Relaxed structures from a DFT study of these cases:
- Sn in place of one Al atom in the top plane of the Al/Ir-terminated IrAl(110) surface
- Sn in place of one Al atom 2.2 Å below the Al/Ir-terminated IrAl(110) surface
- Sn in place of one Al atom 4.4 Å below the Al/Ir-terminated IrAl(110) surface

They can include metastable forms, forms that only their symmetry keeps from distorting, and reference structures, such as a clean host or a free molecule. Many lattices were held, and may come from another functional. Learned potentials proposed many of the starting structures, and made any amorphous part.

A slab (23 Al, 24 Ir and 1 Sn atoms), relaxed in rev-vdW-DF2 with the first 16 atoms held:
48
Lattice="7.3646 0 0 -2.4549 6.9434 0 0 0 24.1" pbc="T T F"
Al 3.682 0 5.5
Ir 6.137 0.868 5.5
Al 1.227 1.736 5.5
Ir 3.682 2.604 5.5
Al -1.227 3.472 5.5
Ir 1.227 4.34 5.5
Al 3.682 5.207 5.5
Ir -1.227 6.075 5.5
Al 0 0 7.626
Ir 2.455 0.868 7.626
Al 4.91 1.736 7.626
Ir 0 2.604 7.626
Al 2.455 3.472 7.626
Ir 4.91 4.34 7.626
Al 0 5.207 7.626
Ir 2.455 6.075 7.626
Ir 6.135 0.868 9.75
Al 1.227 1.735 9.736
Al 6.137 3.471 9.739
Al 3.682 5.207 9.736
Ir -1.226 6.073 9.75
Al 1.227 6.942 9.739
Ir 3.682 2.603 9.752
Ir 1.227 4.339 9.752
Ir 2.451 0.864 11.855
Al 4.903 1.74 11.899
Ir -0.002 2.598 11.855
Al 2.454 3.471 11.888
Ir 4.911 4.344 11.855
Al 0.006 5.202 11.899
Ir 2.459 6.078 11.855
Al -2.455 6.943 11.88
Ir 6.145 0.864 13.943
Ir 3.682 2.604 13.943
Ir 1.229 4.339 13.943
Ir -1.234 6.081 13.942
Al 3.683 0 14.036
Al 1.235 1.747 14.034
Al -1.227 3.472 14.036
Al 3.675 5.197 14.035
Ir 2.437 0.859 16.033
Ir -0.002 2.584 16.033
Ir 4.917 4.363 16.034
Ir 2.475 6.09 16.034
Al 4.94 1.718 16.224
Al -0.026 5.23 16.224
Al 0.001 0.002 16.263
Sn 2.457 3.474 16.837

A slab (23 Al, 24 Ir and 1 Sn atoms), relaxed in rev-vdW-DF2 with the first 16 atoms held:
48
Lattice="7.3646 0 0 -2.4549 6.9434 0 0 0 24.1" pbc="T T F"
Al 3.682 0 5.5
Ir 6.137 0.868 5.5
Al 1.227 1.736 5.5
Ir 3.682 2.604 5.5
Al -1.227 3.472 5.5
Ir 1.227 4.34 5.5
Al 3.682 5.207 5.5
Ir -1.227 6.075 5.5
Al 0 0 7.626
Ir 2.455 0.868 7.626
Al 4.91 1.736 7.626
Ir 0 2.604 7.626
Al 2.455 3.472 7.626
Ir 4.91 4.34 7.626
Al 0 5.207 7.626
Ir 2.455 6.075 7.626
Al 1.232 1.731 9.734
Al 6.136 3.471 9.735
Al 3.676 5.21 9.734
Al 1.227 6.942 9.744
Ir 6.136 0.867 9.754
Ir 3.682 2.602 9.754
Ir 1.227 4.339 9.754
Ir -1.227 6.075 9.754
Ir 0.014 2.593 11.84
Ir 4.895 4.349 11.84
Ir 2.452 0.869 11.867
Al 4.895 1.715 11.893
Al 2.455 3.471 11.894
Al 0.014 5.227 11.893
Ir 2.457 6.073 11.867
Al -2.455 6.942 11.893
Ir 6.138 0.818 13.965
Ir 3.636 2.587 13.965
Ir 1.274 4.354 13.965
Ir -1.228 6.124 13.964
Al 1.234 1.73 14.107
Sn -1.227 3.471 14.121
Al 3.676 5.211 14.107
Al 1.228 6.942 14.094
Ir 2.465 0.86 16.103
Ir 2.445 6.081 16.102
Ir 0.056 2.563 16.177
Ir 4.854 4.377 16.177
Al 4.901 1.722 16.44
Al 2.455 3.47 16.397
Al 0.009 5.218 16.439
Al -2.455 6.941 16.397

A slab (23 Al, 24 Ir and 1 Sn atoms), relaxed in rev-vdW-DF2 with the first 16 atoms held:
48
Lattice="7.3646 0 0 -2.4549 6.9434 0 0 0 24.1" pbc="T T F"
Al 3.682 0 5.5
Ir 6.137 0.868 5.5
Al 1.227 1.736 5.5
Ir 3.682 2.604 5.5
Al -1.227 3.472 5.5
Ir 1.227 4.34 5.5
Al 3.682 5.207 5.5
Ir -1.227 6.075 5.5
Al 0 0 7.626
Ir 2.455 0.868 7.626
Al 4.91 1.736 7.626
Ir 0 2.604 7.626
Al 2.455 3.472 7.626
Ir 4.91 4.34 7.626
Al 0 5.207 7.626
Ir 2.455 6.075 7.626
Ir 6.116 0.88 9.736
Al 1.241 1.755 9.731
Al 6.136 3.47 9.744
Al 3.666 5.185 9.73
Ir -1.209 6.06 9.736
Al 1.226 6.942 9.744
Ir 3.682 2.601 9.772
Ir 1.225 4.338 9.772
Ir 2.498 0.882 11.897
Al 4.899 1.739 11.945
Ir -0.001 2.65 11.897
Al 2.453 3.469 11.94
Ir 4.907 4.288 11.897
Al 0.006 5.198 11.945
Ir 2.407 6.056 11.897
Sn 4.908 6.941 11.942
Ir 3.676 2.6 14.012
Ir 1.226 4.333 14.012
Ir 6.102 0.884 14.066
Al 1.238 1.751 14.15
Al 6.133 3.467 14.131
Al 3.664 5.183 14.149
Ir -1.201 6.048 14.066
Al 1.223 6.938 14.131
Ir 2.45 0.858 16.126
Ir -0.009 2.597 16.127
Ir 4.904 4.328 16.126
Ir 2.445 6.068 16.126
Al 4.892 1.735 16.403
Al 2.448 3.463 16.386
Al 0.004 5.191 16.403
Al 4.903 6.935 16.4
